Relaxed structures from a DFT study of the aqueous cleavage of the Si-Si bond of Si(SiH3)2(OH)-SiH3 (a cluster model of silicon) by water (helped by F⁻); 3 further explicit waters

They can include metastable forms and fragments. Learned potentials proposed many of the starting structures.

The reactants' complex (1 F, 18 H, 5 O and 4 Si atoms, charge -1, singlet), relaxed in B3LYP-D4 in a continuum of water:
28
pbc="F F F"
O 0.338 -0.73 1.032
Si 1.206 -0.886 -0.38
Si 2.842 0.796 -0.569
Si 2.262 -2.986 -0.381
Si -0.174 -0.761 -2.286
O -2.444 -1.018 1.105
F 0.238 1.541 2.054
O -2.063 0.885 3.243
O -3.045 1.138 -0.556
O -0.848 2.664 -0.011
H 0.318 0.194 1.467
H 3.697 0.514 -1.754
H 3.713 0.849 0.636
H 2.221 2.135 -0.756
H 3.211 -3.113 0.758
H 3.022 -3.161 -1.648
H 1.267 -4.089 -0.278
H -0.666 0.621 -2.53
H 0.615 -1.184 -3.477
H -1.351 -1.662 -2.165
H -2.704 -0.299 0.484
H -1.463 -1.03 1.051
H -1.201 1.187 2.865
H -2.339 0.187 2.614
H -2.259 1.715 -0.375
H -0.198 2.611 -0.728
H -3.801 1.626 -0.197
H -0.395 2.257 0.782

The products' complex (1 F, 18 H, 5 O and 4 Si atoms, charge -1, singlet), relaxed in B3LYP-D4 in a continuum of water:
28
pbc="F F F"
O 0.743 -1.615 -1.349
Si 1.038 -0.587 -0.096
Si 1.406 -1.767 1.914
Si 2.902 0.698 -0.752
Si -0.088 2.065 2.878
O -2.568 -1.281 0.515
F -1.627 -2.425 -1.688
O -0.268 0.39 0.204
O -1.186 1.734 -1.908
O -2.237 -0.413 -3.189
H -0.194 -1.985 -1.468
H 0.15 -2.378 2.43
H 2.386 -2.864 1.679
H 1.963 -0.887 2.976
H 3.371 1.572 0.357
H 4.041 -0.17 -1.16
H 2.553 1.571 -1.908
H -0.015 2.833 4.15
H -1.014 2.768 1.96
H -0.59 0.705 3.182
H -2.298 -1.775 -0.299
H -1.864 -0.606 0.588
H -0.461 2.066 -2.46
H -0.588 0.957 -0.555
H 1.271 1.999 2.294
H -1.579 0.978 -2.421
H -2.044 -1.216 -2.622
H -3.203 -0.368 -3.253

An intermediate (1 F, 18 H, 5 O and 4 Si atoms, charge -1, singlet), relaxed in B3LYP-D4 in a continuum of water:
28
pbc="F F F"
O -0.946 0.489 -0.531
Si -0.796 -0.894 0.385
Si -0.569 -2.804 -0.971
Si -2.685 -0.912 1.785
Si 0.778 0.148 -3.344
O 0.605 -0.822 1.289
F 2.529 2.752 0.273
O 0.447 1.126 3.12
O -0.172 2.756 1.002
O 2.467 0.433 -0.379
H -0.349 0.509 -1.346
H -1.592 -2.799 -2.049
H 0.781 -2.891 -1.587
H -0.78 -4.024 -0.143
H -2.808 0.374 2.522
H -3.92 -1.113 0.98
H -2.589 -2.016 2.777
H -0.256 -0.745 -4.009
H 2.025 -0.566 -3.846
H 0.762 1.293 -4.345
H -0.303 1.03 3.727
H 2.514 1.761 -0.004
H 0.752 2.902 0.715
H 0.163 1.805 2.456
H -0.495 2.043 0.409
H 0.59 -0.17 2.047
H 1.926 0.39 -1.214
H 1.921 -0.056 0.283
